Relaxed structures from a DFT study of these cases:
- a 2-atom Ag cluster on bare GaN(10-10)
- a single Ag adatom on bare GaN(10-10)
- a 3-atom Ag cluster on bare GaN(10-10)
- a 4-atom Ag cluster on bare GaN(10-10)
- a 5-atom Ag cluster on bare GaN(10-10)
- a 6-atom Ag cluster on bare GaN(10-10)

They can include metastable forms and reference structures, such as a clean host or a free molecule. Learned potentials proposed many of the starting structures, and made any amorphous part.

A slab (Ag4Ga48N48), relaxed in r2SCAN+rVV10 with the first 48 atoms held:
100
Lattice="10.8451 0 0 -4.9375 9.0948 0 0 0 27.6" pbc="T T F"
N 8.517 0.959 2
N 0.464 2.475 2
N 3.256 3.991 2
N 6.048 5.507 2
N -2.005 7.022 2
N 0.787 8.538 2
Ga 1.319 0.9 2.248
Ga 4.111 2.416 2.248
Ga 6.903 3.932 2.248
Ga -1.15 5.448 2.248
Ga 1.642 6.964 2.248
Ga 4.434 8.479 2.248
Ga 6.825 0.746 2.797
Ga -1.228 2.262 2.797
Ga 1.564 3.778 2.797
Ga 4.356 5.293 2.797
Ga -3.697 6.809 2.797
Ga -0.904 8.325 2.797
N 3.105 0.939 2.882
N 5.898 2.455 2.882
N -2.156 3.97 2.882
N 0.637 5.486 2.882
N 3.429 7.002 2.882
N -4.624 8.518 2.882
N 7.118 0.207 4.729
N -0.935 1.723 4.729
N 1.857 3.238 4.729
N 4.649 4.754 4.729
N -3.404 6.27 4.729
N -0.612 7.786 4.729
Ga -0.011 0.02 4.779
Ga 2.781 1.536 4.779
Ga 5.573 3.052 4.779
Ga -2.48 4.567 4.779
Ga 0.312 6.083 4.779
Ga 3.105 7.599 4.779
N 1.699 0.199 5.649
Ga 8.215 1.514 5.622
N 4.491 1.715 5.649
Ga 0.162 3.03 5.622
N 7.284 3.231 5.649
Ga 2.955 4.546 5.622
N -0.77 4.747 5.649
Ga 5.747 6.062 5.622
N 2.023 6.263 5.649
Ga -2.306 7.578 5.622
N 4.815 7.778 5.649
Ga 0.486 9.093 5.622
Ga 1.403 0.756 7.503
N 8.511 0.955 7.482
Ga 4.191 2.267 7.511
N 0.465 2.472 7.481
Ga 6.979 3.795 7.507
N 3.26 3.99 7.482
Ga -1.072 5.313 7.502
N 6.055 5.513 7.483
Ga 1.712 6.825 7.508
N -1.999 7.022 7.473
Ga 4.508 8.334 7.5
N 0.775 8.535 7.489
Ga 9.597 2.292 8.341
Ga 1.552 3.805 8.349
Ga 4.349 5.323 8.347
Ga 6.798 0.775 8.352
N 3.09 0.967 8.398
N 5.886 2.485 8.406
N -2.162 3.998 8.4
N 0.621 5.507 8.41
Ga -3.687 6.847 8.378
N 3.415 7.026 8.41
Ga -0.943 8.345 8.398
N 6.202 8.538 8.379
N 9.917 1.686 10.235
N 1.882 3.21 10.245
N -3.372 6.271 10.232
N 7.129 0.182 10.259
Ga 2.801 1.474 10.332
Ga 5.589 3.012 10.34
Ga 8.366 4.551 10.302
N 4.662 4.731 10.256
Ga 0.327 6.079 10.316
Ga 3.093 7.563 10.315
N -0.628 7.761 10.259
Ga -4.885 9.088 10.266
Ga 5.329 0.122 10.891
Ga 8.136 1.66 10.884
Ga 0.111 3.123 10.88
Ga 2.876 4.688 10.882
Ga 5.719 6.169 10.876
N 1.687 0.204 11.115
N 4.493 1.712 11.133
N 7.29 3.243 11.133
N -0.752 4.715 11.142
N 4.819 7.771 11.093
N 2.016 6.262 11.15
Ga -2.351 7.658 11.283
Ag -1.445 5.913 12.921
Ag 5.166 8.21 13.179
Ag -3.053 7.795 13.812
Ag 5.986 8.769 15.566

A slab (Ag4Ga48N48), relaxed in PBEsol with the first 48 atoms held:
100
Lattice="10.8451 0 0 -4.9375 9.0948 0 0 0 27.6" pbc="T T F"
N 8.517 0.959 2
N 0.464 2.475 2
N 3.256 3.991 2
N 6.048 5.507 2
N -2.005 7.022 2
N 0.787 8.538 2
Ga 1.319 0.9 2.248
Ga 4.111 2.416 2.248
Ga 6.903 3.932 2.248
Ga -1.15 5.448 2.248
Ga 1.642 6.964 2.248
Ga 4.434 8.479 2.248
Ga 6.825 0.746 2.797
Ga -1.228 2.262 2.797
Ga 1.564 3.778 2.797
Ga 4.356 5.293 2.797
Ga -3.697 6.809 2.797
Ga -0.904 8.325 2.797
N 3.105 0.939 2.882
N 5.898 2.455 2.882
N -2.156 3.97 2.882
N 0.637 5.486 2.882
N 3.429 7.002 2.882
N -4.624 8.518 2.882
N 7.118 0.207 4.729
N -0.935 1.723 4.729
N 1.857 3.238 4.729
N 4.649 4.754 4.729
N -3.404 6.27 4.729
N -0.612 7.786 4.729
Ga -0.011 0.02 4.779
Ga 2.781 1.536 4.779
Ga 5.573 3.052 4.779
Ga -2.48 4.567 4.779
Ga 0.312 6.083 4.779
Ga 3.105 7.599 4.779
N 1.699 0.199 5.649
Ga 8.215 1.514 5.622
N 4.491 1.715 5.649
Ga 0.162 3.03 5.622
N 7.284 3.231 5.649
Ga 2.955 4.546 5.622
N -0.77 4.747 5.649
Ga 5.747 6.062 5.622
N 2.023 6.263 5.649
Ga -2.306 7.578 5.622
N 4.815 7.778 5.649
Ga 0.486 9.093 5.622
Ga 1.388 0.768 7.501
N 8.521 0.961 7.482
Ga 4.193 2.271 7.512
N 0.452 2.473 7.472
Ga 6.978 3.781 7.513
N 3.254 3.985 7.477
Ga -1.07 5.301 7.508
N 6.041 5.501 7.488
Ga 1.721 6.829 7.51
N -2 7.022 7.483
Ga 4.503 8.341 7.509
N 0.804 8.552 7.495
Ga 7.137 6.829 8.347
Ga 6.839 0.791 8.41
N 3.084 0.951 8.406
Ga 9.593 2.296 8.396
N 5.88 2.48 8.418
Ga 1.534 3.803 8.351
N -2.173 4.004 8.397
Ga 4.33 5.31 8.366
N 0.626 5.521 8.403
N 3.418 7.027 8.43
Ga -0.908 8.353 8.35
N -4.633 8.535 8.412
N -0.931 1.717 10.226
N 1.863 3.208 10.195
Ga 10.824 0.016 10.279
N 7.158 0.206 10.297
Ga 2.817 1.527 10.298
Ga 8.389 4.497 10.319
N 4.643 4.708 10.271
Ga 0.322 6.034 10.324
N -3.386 6.245 10.254
Ga 3.087 7.565 10.339
N -0.595 7.766 10.261
Ga 5.616 3.003 10.354
Ga 5.367 0.151 10.888
Ga 2.85 4.648 10.926
Ga 5.683 6.148 10.88
Ga -2.369 7.699 10.886
Ga 0.113 3.118 11.059
N -0.783 4.758 11.135
N 1.691 0.201 11.177
N 4.48 1.713 11.159
N 7.284 3.246 11.154
N 2.008 6.251 11.183
N 4.825 7.747 11.159
Ga 8.207 1.621 11.255
Ag 1.084 1.418 12.913
Ag 4.36 9.014 12.908
Ag 0.908 4.049 13.363
Ag 9.486 2.456 13.487

A slab (Ag4Ga48N48), relaxed in rev-vdW-DF2 with the first 48 atoms held:
100
Lattice="10.8451 0 0 -4.9375 9.0948 0 0 0 27.6" pbc="T T F"
N 8.517 0.959 2
N 0.464 2.475 2
N 3.256 3.991 2
N 6.048 5.507 2
N -2.005 7.022 2
N 0.787 8.538 2
Ga 1.319 0.9 2.248
Ga 4.111 2.416 2.248
Ga 6.903 3.932 2.248
Ga -1.15 5.448 2.248
Ga 1.642 6.964 2.248
Ga 4.434 8.479 2.248
Ga 6.825 0.746 2.797
Ga -1.228 2.262 2.797
Ga 1.564 3.778 2.797
Ga 4.356 5.293 2.797
Ga -3.697 6.809 2.797
Ga -0.904 8.325 2.797
N 3.105 0.939 2.882
N 5.898 2.455 2.882
N -2.156 3.97 2.882
N 0.637 5.486 2.882
N 3.429 7.002 2.882
N -4.624 8.518 2.882
N 7.118 0.207 4.729
N -0.935 1.723 4.729
N 1.857 3.238 4.729
N 4.649 4.754 4.729
N -3.404 6.27 4.729
N -0.612 7.786 4.729
Ga -0.011 0.02 4.779
Ga 2.781 1.536 4.779
Ga 5.573 3.052 4.779
Ga -2.48 4.567 4.779
Ga 0.312 6.083 4.779
Ga 3.105 7.599 4.779
N 1.699 0.199 5.649
Ga 8.215 1.514 5.622
N 4.491 1.715 5.649
Ga 0.162 3.03 5.622
N 7.284 3.231 5.649
Ga 2.955 4.546 5.622
N -0.77 4.747 5.649
Ga 5.747 6.062 5.622
N 2.023 6.263 5.649
Ga -2.306 7.578 5.622
N 4.815 7.778 5.649
Ga 0.486 9.093 5.622
Ga 1.39 0.764 7.52
N 8.521 0.962 7.499
Ga 4.194 2.268 7.53
N 0.451 2.473 7.49
Ga 6.981 3.777 7.531
N 3.253 3.985 7.492
Ga -1.068 5.297 7.527
N 6.041 5.502 7.502
Ga 1.723 6.825 7.528
N -2.001 7.022 7.497
Ga 4.505 8.338 7.527
N 0.804 8.552 7.509
Ga 6.84 0.786 8.442
N 3.085 0.951 8.443
Ga 9.597 2.289 8.435
Ga 1.536 3.798 8.388
N -2.173 4.002 8.435
Ga 4.332 5.306 8.398
N 0.626 5.52 8.44
Ga 7.138 6.825 8.38
Ga -0.905 8.349 8.383
N -4.634 8.536 8.449
N 5.879 2.48 8.455
N 3.419 7.027 8.464
N 1.862 3.208 10.249
Ga 10.826 0.009 10.332
N 7.16 0.207 10.343
Ga 2.818 1.521 10.348
N -0.932 1.716 10.289
N 4.643 4.707 10.314
N -3.387 6.243 10.297
N -0.593 7.766 10.305
Ga 5.617 3 10.407
Ga 8.391 4.494 10.371
Ga 0.325 6.031 10.376
Ga 3.091 7.561 10.386
Ga 5.372 0.142 10.977
Ga 2.856 4.642 11.012
Ga 5.689 6.136 10.967
Ga -2.361 7.685 10.973
Ga 0.117 3.119 11.137
N 1.691 0.198 11.246
N 4.477 1.714 11.234
N 7.28 3.251 11.231
N -0.784 4.762 11.209
N 4.826 7.746 11.229
Ga 8.206 1.616 11.326
N 2.009 6.257 11.254
Ag 1.109 1.395 13.038
Ag 4.316 8.972 13.042
Ag 0.948 4.052 13.509
Ag 9.47 2.445 13.632

A slab (Ag4Ga48N48), relaxed in PBEsol with the first 48 atoms held:
100
Lattice="10.8451 0 0 -4.9375 9.0948 0 0 0 27.6" pbc="T T F"
N 8.517 0.959 2
N 0.464 2.475 2
N 3.256 3.991 2
N 6.048 5.507 2
N -2.005 7.022 2
N 0.787 8.538 2
Ga 1.319 0.9 2.248
Ga 4.111 2.416 2.248
Ga 6.903 3.932 2.248
Ga -1.15 5.448 2.248
Ga 1.642 6.964 2.248
Ga 4.434 8.479 2.248
Ga 6.825 0.746 2.797
Ga -1.228 2.262 2.797
Ga 1.564 3.778 2.797
Ga 4.356 5.293 2.797
Ga -3.697 6.809 2.797
Ga -0.904 8.325 2.797
N 3.105 0.939 2.882
N 5.898 2.455 2.882
N -2.156 3.97 2.882
N 0.637 5.486 2.882
N 3.429 7.002 2.882
N -4.624 8.518 2.882
N 7.118 0.207 4.729
N -0.935 1.723 4.729
N 1.857 3.238 4.729
N 4.649 4.754 4.729
N -3.404 6.27 4.729
N -0.612 7.786 4.729
Ga -0.011 0.02 4.779
Ga 2.781 1.536 4.779
Ga 5.573 3.052 4.779
Ga -2.48 4.567 4.779
Ga 0.312 6.083 4.779
Ga 3.105 7.599 4.779
N 1.699 0.199 5.649
Ga 8.215 1.514 5.622
N 4.491 1.715 5.649
Ga 0.162 3.03 5.622
N 7.284 3.231 5.649
Ga 2.955 4.546 5.622
N -0.77 4.747 5.649
Ga 5.747 6.062 5.622
N 2.023 6.263 5.649
Ga -2.306 7.578 5.622
N 4.815 7.778 5.649
Ga 0.486 9.093 5.622
Ga 1.402 0.756 7.507
N 8.51 0.956 7.485
Ga 4.19 2.268 7.513
N 0.465 2.473 7.483
Ga 6.98 3.795 7.511
N 3.261 3.991 7.486
Ga -1.072 5.314 7.505
N 6.056 5.514 7.486
Ga 1.713 6.825 7.513
N -2 7.024 7.476
Ga 4.507 8.336 7.503
N 0.773 8.534 7.493
Ga 9.598 2.291 8.349
Ga 6.797 0.775 8.359
N 3.089 0.968 8.406
N 5.885 2.487 8.412
Ga 1.552 3.805 8.357
N -2.16 4 8.409
Ga 4.351 5.323 8.356
N 0.62 5.507 8.419
Ga -3.688 6.847 8.386
N 3.417 7.028 8.421
Ga -0.944 8.345 8.408
N 6.2 8.539 8.391
N 9.918 1.684 10.245
N -3.371 6.273 10.242
N 7.128 0.181 10.266
Ga 2.802 1.472 10.342
Ga 5.589 3.013 10.347
N 1.885 3.207 10.254
Ga 8.364 4.551 10.313
N 4.664 4.732 10.266
Ga 0.328 6.08 10.327
Ga 3.09 7.562 10.327
N -0.633 7.76 10.274
Ga -4.881 9.088 10.283
Ga 5.325 0.128 10.894
Ga 8.132 1.664 10.886
Ga 0.111 3.125 10.888
Ga 2.874 4.693 10.885
Ga 5.72 6.172 10.892
N 1.688 0.208 11.142
N 4.814 7.779 11.122
N 4.491 1.719 11.151
N 7.287 3.246 11.15
N -0.753 4.718 11.167
N 2.013 6.265 11.171
Ga -2.354 7.654 11.304
Ag -1.442 5.891 12.902
Ag 5.193 8.134 13.18
Ag -3.059 7.711 13.829
Ag 5.979 8.602 15.586

A slab (Ag4Ga48N48), relaxed in rev-vdW-DF2 with the first 48 atoms held:
100
Lattice="10.8451 0 0 -4.9375 9.0948 0 0 0 27.6" pbc="T T F"
N 8.517 0.959 2
N 0.464 2.475 2
N 3.256 3.991 2
N 6.048 5.507 2
N -2.005 7.022 2
N 0.787 8.538 2
Ga 1.319 0.9 2.248
Ga 4.111 2.416 2.248
Ga 6.903 3.932 2.248
Ga -1.15 5.448 2.248
Ga 1.642 6.964 2.248
Ga 4.434 8.479 2.248
Ga 6.825 0.746 2.797
Ga -1.228 2.262 2.797
Ga 1.564 3.778 2.797
Ga 4.356 5.293 2.797
Ga -3.697 6.809 2.797
Ga -0.904 8.325 2.797
N 3.105 0.939 2.882
N 5.898 2.455 2.882
N -2.156 3.97 2.882
N 0.637 5.486 2.882
N 3.429 7.002 2.882
N -4.624 8.518 2.882
N 7.118 0.207 4.729
N -0.935 1.723 4.729
N 1.857 3.238 4.729
N 4.649 4.754 4.729
N -3.404 6.27 4.729
N -0.612 7.786 4.729
Ga -0.011 0.02 4.779
Ga 2.781 1.536 4.779
Ga 5.573 3.052 4.779
Ga -2.48 4.567 4.779
Ga 0.312 6.083 4.779
Ga 3.105 7.599 4.779
N 1.699 0.199 5.649
Ga 8.215 1.514 5.622
N 4.491 1.715 5.649
Ga 0.162 3.03 5.622
N 7.284 3.231 5.649
Ga 2.955 4.546 5.622
N -0.77 4.747 5.649
Ga 5.747 6.062 5.622
N 2.023 6.263 5.649
Ga -2.306 7.578 5.622
N 4.815 7.778 5.649
Ga 0.486 9.093 5.622
Ga 1.405 0.753 7.525
N 8.511 0.956 7.499
Ga 4.192 2.264 7.532
N 0.465 2.473 7.498
Ga 6.98 3.791 7.529
N 3.259 3.991 7.5
Ga -1.07 5.31 7.524
N 6.056 5.515 7.501
Ga 1.714 6.823 7.531
N -2 7.024 7.492
Ga 4.51 8.332 7.522
N 0.773 8.536 7.508
Ga 6.8 0.771 8.394
N 3.09 0.967 8.445
Ga 9.599 2.288 8.383
Ga 1.553 3.801 8.391
N -2.162 4 8.446
Ga 4.351 5.318 8.389
Ga -3.685 6.84 8.423
Ga -0.94 8.339 8.444
N 6.202 8.538 8.425
N 5.885 2.486 8.452
N 0.62 5.509 8.456
N 3.415 7.028 8.457
N 7.128 0.181 10.313
N 9.917 1.682 10.289
N 1.886 3.208 10.299
N 4.663 4.729 10.311
N -3.365 6.273 10.296
N -0.635 7.757 10.325
Ga -4.881 9.081 10.328
Ga 2.804 1.469 10.395
Ga 5.591 3.007 10.403
Ga 8.371 4.545 10.364
Ga 0.329 6.073 10.379
Ga 3.095 7.559 10.378
Ga 5.331 0.116 10.984
Ga 8.137 1.655 10.977
Ga 0.119 3.108 10.976
Ga 2.878 4.683 10.976
Ga 5.725 6.161 10.969
N 1.681 0.213 11.212
N 4.49 1.717 11.232
N 7.287 3.249 11.228
N -0.75 4.713 11.236
N 2.012 6.269 11.247
N 4.819 7.774 11.19
Ga -2.353 7.654 11.383
Ag -1.433 5.892 13.029
Ag 5.125 8.197 13.287
Ag -3.07 7.77 13.938
Ag 5.945 8.758 15.703

A slab (Ag5Ga48N48, net moment 1 μB), relaxed in r2SCAN+rVV10 with the first 48 atoms held:
101
Lattice="10.8451 0 0 -4.9375 9.0948 0 0 0 27.6" pbc="T T F"
N 8.517 0.959 2
N 0.464 2.475 2
N 3.256 3.991 2
N 6.048 5.507 2
N -2.005 7.022 2
N 0.787 8.538 2
Ga 1.319 0.9 2.248
Ga 4.111 2.416 2.248
Ga 6.903 3.932 2.248
Ga -1.15 5.448 2.248
Ga 1.642 6.964 2.248
Ga 4.434 8.479 2.248
Ga 6.825 0.746 2.797
Ga -1.228 2.262 2.797
Ga 1.564 3.778 2.797
Ga 4.356 5.293 2.797
Ga -3.697 6.809 2.797
Ga -0.904 8.325 2.797
N 3.105 0.939 2.882
N 5.898 2.455 2.882
N -2.156 3.97 2.882
N 0.637 5.486 2.882
N 3.429 7.002 2.882
N -4.624 8.518 2.882
N 7.118 0.207 4.729
N -0.935 1.723 4.729
N 1.857 3.238 4.729
N 4.649 4.754 4.729
N -3.404 6.27 4.729
N -0.612 7.786 4.729
Ga -0.011 0.02 4.779
Ga 2.781 1.536 4.779
Ga 5.573 3.052 4.779
Ga -2.48 4.567 4.779
Ga 0.312 6.083 4.779
Ga 3.105 7.599 4.779
N 1.699 0.199 5.649
Ga 8.215 1.514 5.622
N 4.491 1.715 5.649
Ga 0.162 3.03 5.622
N 7.284 3.231 5.649
Ga 2.955 4.546 5.622
N -0.77 4.747 5.649
Ga 5.747 6.062 5.622
N 2.023 6.263 5.649
Ga -2.306 7.578 5.622
N 4.815 7.778 5.649
Ga 0.486 9.093 5.622
Ga 1.399 0.752 7.505
N 8.5 0.951 7.488
Ga 4.192 2.277 7.508
N 0.466 2.472 7.481
Ga 6.973 3.791 7.501
N 3.272 4 7.488
Ga -1.081 5.32 7.494
N 6.053 5.507 7.474
Ga 1.722 6.828 7.501
N -2.007 7.027 7.47
Ga 4.507 8.335 7.508
N 0.784 8.534 7.474
Ga 9.6 2.274 8.337
Ga 1.563 3.799 8.337
Ga 6.783 0.758 8.387
N 3.089 0.974 8.396
N 5.89 2.483 8.415
N -2.16 3.985 8.395
Ga 4.369 5.335 8.387
N 0.627 5.498 8.395
Ga -3.717 6.845 8.371
N 3.409 7.024 8.415
Ga -0.924 8.362 8.372
N 6.2 8.551 8.396
N 9.923 1.695 10.25
N 1.873 3.213 10.25
N 7.444 6.254 10.198
N -0.6 7.775 10.198
N 7.101 0.172 10.267
Ga 2.82 1.479 10.319
Ga 5.56 3.001 10.321
Ga 8.358 4.556 10.254
N 4.688 4.749 10.267
Ga 0.326 6.083 10.254
Ga 3.155 7.583 10.321
Ga 5.923 9.052 10.319
Ga 8.141 1.605 10.881
Ga 0.1 3.145 10.868
Ga 2.919 4.657 10.881
Ga -2.349 7.655 11.01
N 1.702 0.194 11.128
N 7.297 3.217 11.149
N -0.769 4.745 11.136
N 2.028 6.244 11.148
Ga 5.348 0.064 11.187
N 4.483 1.716 11.15
Ga 5.732 6.16 11.187
N 4.819 7.786 11.15
Ag 6.859 4.564 12.92
Ag 1.136 7.344 12.92
Ag -1.392 5.895 12.959
Ag -3.737 7.193 13.378
Ag -1.203 8.568 13.378

A slab (Ag5Ga48N48, net moment 1 μB), relaxed in r2SCAN+rVV10 with the first 48 atoms held:
101
Lattice="10.8451 0 0 -4.9375 9.0948 0 0 0 27.6" pbc="T T F"
N 8.517 0.959 2
N 0.464 2.475 2
N 3.256 3.991 2
N 6.048 5.507 2
N -2.005 7.022 2
N 0.787 8.538 2
Ga 1.319 0.9 2.248
Ga 4.111 2.416 2.248
Ga 6.903 3.932 2.248
Ga -1.15 5.448 2.248
Ga 1.642 6.964 2.248
Ga 4.434 8.479 2.248
Ga 6.825 0.746 2.797
Ga -1.228 2.262 2.797
Ga 1.564 3.778 2.797
Ga 4.356 5.293 2.797
Ga -3.697 6.809 2.797
Ga -0.904 8.325 2.797
N 3.105 0.939 2.882
N 5.898 2.455 2.882
N -2.156 3.97 2.882
N 0.637 5.486 2.882
N 3.429 7.002 2.882
N -4.624 8.518 2.882
N 7.118 0.207 4.729
N -0.935 1.723 4.729
N 1.857 3.238 4.729
N 4.649 4.754 4.729
N -3.404 6.27 4.729
N -0.612 7.786 4.729
Ga -0.011 0.02 4.779
Ga 2.781 1.536 4.779
Ga 5.573 3.052 4.779
Ga -2.48 4.567 4.779
Ga 0.312 6.083 4.779
Ga 3.105 7.599 4.779
N 1.699 0.199 5.649
Ga 8.215 1.514 5.622
N 4.491 1.715 5.649
Ga 0.162 3.03 5.622
N 7.284 3.231 5.649
Ga 2.955 4.546 5.622
N -0.77 4.747 5.649
Ga 5.747 6.062 5.622
N 2.023 6.263 5.649
Ga -2.306 7.578 5.622
N 4.815 7.778 5.649
Ga 0.486 9.093 5.622
Ga 1.39 0.759 7.501
N 8.524 0.964 7.491
Ga 4.188 2.274 7.508
N 0.461 2.47 7.471
Ga 6.98 3.79 7.506
N 3.25 3.989 7.483
Ga -1.079 5.306 7.495
N 6.054 5.512 7.484
Ga 1.72 6.83 7.497
N -2.003 7.02 7.474
Ga 4.514 8.342 7.51
N 0.783 8.539 7.485
Ga 4.345 5.319 8.342
Ga 6.81 0.779 8.35
N 3.083 0.962 8.394
Ga -1.22 2.296 8.394
N 5.882 2.482 8.408
Ga 1.533 3.784 8.369
N -2.164 3.994 8.391
N 0.63 5.507 8.379
Ga -3.696 6.85 8.378
N 3.411 7.024 8.415
Ga -0.938 8.349 8.371
N -4.637 8.548 8.409
N 1.838 3.204 10.228
Ga 0.307 6.055 10.234
N -3.388 6.255 10.236
N -0.605 7.765 10.229
N 7.132 0.184 10.263
Ga 2.795 1.491 10.294
N -0.899 1.72 10.267
Ga 5.598 3.014 10.341
Ga 8.362 4.533 10.283
N 4.667 4.73 10.252
Ga 3.148 7.591 10.318
Ga -4.926 9.082 10.318
Ga 5.332 0.135 10.877
Ga 8.164 1.659 10.885
Ga 2.889 4.617 10.857
Ga 5.689 6.206 10.877
N 1.724 0.155 11.143
N 4.477 1.717 11.13
N 7.292 3.232 11.139
N -0.777 4.755 11.086
N 2.031 6.243 11.108
Ga -2.316 7.591 11.219
N 4.82 7.78 11.155
Ga 0.137 3.09 11.259
Ag 1.156 1.391 12.893
Ag -1.279 5.933 12.97
Ag 1.472 6.227 13.188
Ag 0.401 3.731 13.843
Ag 0.012 5.998 15.372

A slab (Ag5Ga48N48, net moment 0.7 μB), relaxed in PBEsol with the first 48 atoms held:
101
Lattice="10.8451 0 0 -4.9375 9.0948 0 0 0 27.6" pbc="T T F"
N 8.517 0.959 2
N 0.464 2.475 2
N 3.256 3.991 2
N 6.048 5.507 2
N -2.005 7.022 2
N 0.787 8.538 2
Ga 1.319 0.9 2.248
Ga 4.111 2.416 2.248
Ga 6.903 3.932 2.248
Ga -1.15 5.448 2.248
Ga 1.642 6.964 2.248
Ga 4.434 8.479 2.248
Ga 6.825 0.746 2.797
Ga -1.228 2.262 2.797
Ga 1.564 3.778 2.797
Ga 4.356 5.293 2.797
Ga -3.697 6.809 2.797
Ga -0.904 8.325 2.797
N 3.105 0.939 2.882
N 5.898 2.455 2.882
N -2.156 3.97 2.882
N 0.637 5.486 2.882
N 3.429 7.002 2.882
N -4.624 8.518 2.882
N 7.118 0.207 4.729
N -0.935 1.723 4.729
N 1.857 3.238 4.729
N 4.649 4.754 4.729
N -3.404 6.27 4.729
N -0.612 7.786 4.729
Ga -0.011 0.02 4.779
Ga 2.781 1.536 4.779
Ga 5.573 3.052 4.779
Ga -2.48 4.567 4.779
Ga 0.312 6.083 4.779
Ga 3.105 7.599 4.779
N 1.699 0.199 5.649
Ga 8.215 1.514 5.622
N 4.491 1.715 5.649
Ga 0.162 3.03 5.622
N 7.284 3.231 5.649
Ga 2.955 4.546 5.622
N -0.77 4.747 5.649
Ga 5.747 6.062 5.622
N 2.023 6.263 5.649
Ga -2.306 7.578 5.622
N 4.815 7.778 5.649
Ga 0.486 9.093 5.622
Ga 1.399 0.753 7.508
N 8.499 0.951 7.492
Ga 4.193 2.277 7.512
N 0.465 2.472 7.485
Ga 6.973 3.791 7.505
N 3.273 4.001 7.493
Ga -1.08 5.319 7.498
N 6.052 5.508 7.479
Ga 1.723 6.828 7.505
N -2.007 7.027 7.472
Ga 4.506 8.334 7.512
N 0.784 8.535 7.479
Ga 9.6 2.273 8.346
Ga 1.564 3.798 8.346
Ga 6.784 0.757 8.398
N 3.088 0.975 8.405
N 5.89 2.484 8.428
N -2.16 3.985 8.405
Ga 4.369 5.334 8.398
N 0.627 5.498 8.405
Ga -3.716 6.846 8.376
N 3.408 7.024 8.428
Ga -0.925 8.362 8.376
N 6.2 8.552 8.405
N 7.446 6.256 10.202
N -0.602 7.774 10.202
N 7.098 0.17 10.285
Ga 2.823 1.477 10.329
N 9.923 1.692 10.262
Ga 5.559 3 10.337
N 1.875 3.211 10.262
Ga 8.357 4.556 10.264
N 4.691 4.751 10.285
Ga 0.326 6.084 10.264
Ga 3.156 7.583 10.337
Ga 5.924 9.048 10.329
Ga 8.139 1.607 10.893
Ga 0.1 3.145 10.879
Ga 2.919 4.66 10.893
Ga -2.349 7.655 11.023
N 1.701 0.197 11.143
Ga 5.34 0.059 11.199
N 4.482 1.716 11.173
N 7.293 3.221 11.177
N -0.769 4.747 11.155
N 2.026 6.249 11.177
Ga 5.742 6.165 11.199
N 4.819 7.787 11.173
Ag 6.9 4.572 12.903
Ag -1.387 5.884 12.946
Ag 1.107 7.314 12.903
Ag -3.709 7.176 13.387
Ag -1.205 8.536 13.387

A slab (Ag5Ga48N48, net moment 0.6 μB), relaxed in rev-vdW-DF2 with the first 48 atoms held:
101
Lattice="10.8451 0 0 -4.9375 9.0948 0 0 0 27.6" pbc="T T F"
N 8.517 0.959 2
N 0.464 2.475 2
N 3.256 3.991 2
N 6.048 5.507 2
N -2.005 7.022 2
N 0.787 8.538 2
Ga 1.319 0.9 2.248
Ga 4.111 2.416 2.248
Ga 6.903 3.932 2.248
Ga -1.15 5.448 2.248
Ga 1.642 6.964 2.248
Ga 4.434 8.479 2.248
Ga 6.825 0.746 2.797
Ga -1.228 2.262 2.797
Ga 1.564 3.778 2.797
Ga 4.356 5.293 2.797
Ga -3.697 6.809 2.797
Ga -0.904 8.325 2.797
N 3.105 0.939 2.882
N 5.898 2.455 2.882
N -2.156 3.97 2.882
N 0.637 5.486 2.882
N 3.429 7.002 2.882
N -4.624 8.518 2.882
N 7.118 0.207 4.729
N -0.935 1.723 4.729
N 1.857 3.238 4.729
N 4.649 4.754 4.729
N -3.404 6.27 4.729
N -0.612 7.786 4.729
Ga -0.011 0.02 4.779
Ga 2.781 1.536 4.779
Ga 5.573 3.052 4.779
Ga -2.48 4.567 4.779
Ga 0.312 6.083 4.779
Ga 3.105 7.599 4.779
N 1.699 0.199 5.649
Ga 8.215 1.514 5.622
N 4.491 1.715 5.649
Ga 0.162 3.03 5.622
N 7.284 3.231 5.649
Ga 2.955 4.546 5.622
N -0.77 4.747 5.649
Ga 5.747 6.062 5.622
N 2.023 6.263 5.649
Ga -2.306 7.578 5.622
N 4.815 7.778 5.649
Ga 0.486 9.093 5.622
Ga 1.401 0.748 7.527
N 8.5 0.952 7.506
Ga 4.194 2.272 7.53
N 0.465 2.472 7.499
Ga 6.976 3.788 7.523
N 3.271 4.001 7.506
Ga -1.078 5.316 7.517
N 6.054 5.509 7.495
Ga 1.724 6.824 7.523
N -2.008 7.028 7.492
Ga 4.509 8.331 7.53
N 0.782 8.535 7.495
Ga 6.788 0.753 8.428
N 3.089 0.974 8.443
Ga 9.603 2.27 8.38
Ga 1.565 3.794 8.38
N -2.16 3.986 8.444
Ga 4.37 5.328 8.428
N 0.626 5.498 8.444
Ga -3.713 6.84 8.416
Ga -0.921 8.355 8.416
N 6.2 8.55 8.443
N 5.891 2.483 8.46
N 3.409 7.023 8.46
N 7.096 0.168 10.327
N 9.923 1.693 10.307
N 1.874 3.211 10.307
Ga 8.359 4.551 10.319
N 4.693 4.751 10.326
Ga 0.33 6.079 10.319
N 7.443 6.255 10.266
N -0.601 7.776 10.266
Ga 2.823 1.475 10.381
Ga 5.563 2.996 10.381
Ga 3.157 7.577 10.381
Ga 5.925 9.047 10.381
Ga 8.145 1.593 10.979
Ga 0.106 3.134 10.968
Ga 2.926 4.648 10.979
Ga -2.349 7.656 11.105
N 1.698 0.202 11.218
N 4.48 1.724 11.247
N 7.294 3.219 11.243
N -0.77 4.748 11.229
N 2.027 6.247 11.243
N 4.813 7.793 11.247
Ga 5.347 0.06 11.271
Ga 5.736 6.159 11.271
Ag 6.849 4.53 13.037
Ag 1.169 7.335 13.037
Ag -1.376 5.864 13.07
Ag -3.734 7.163 13.543
Ag -1.182 8.549 13.543
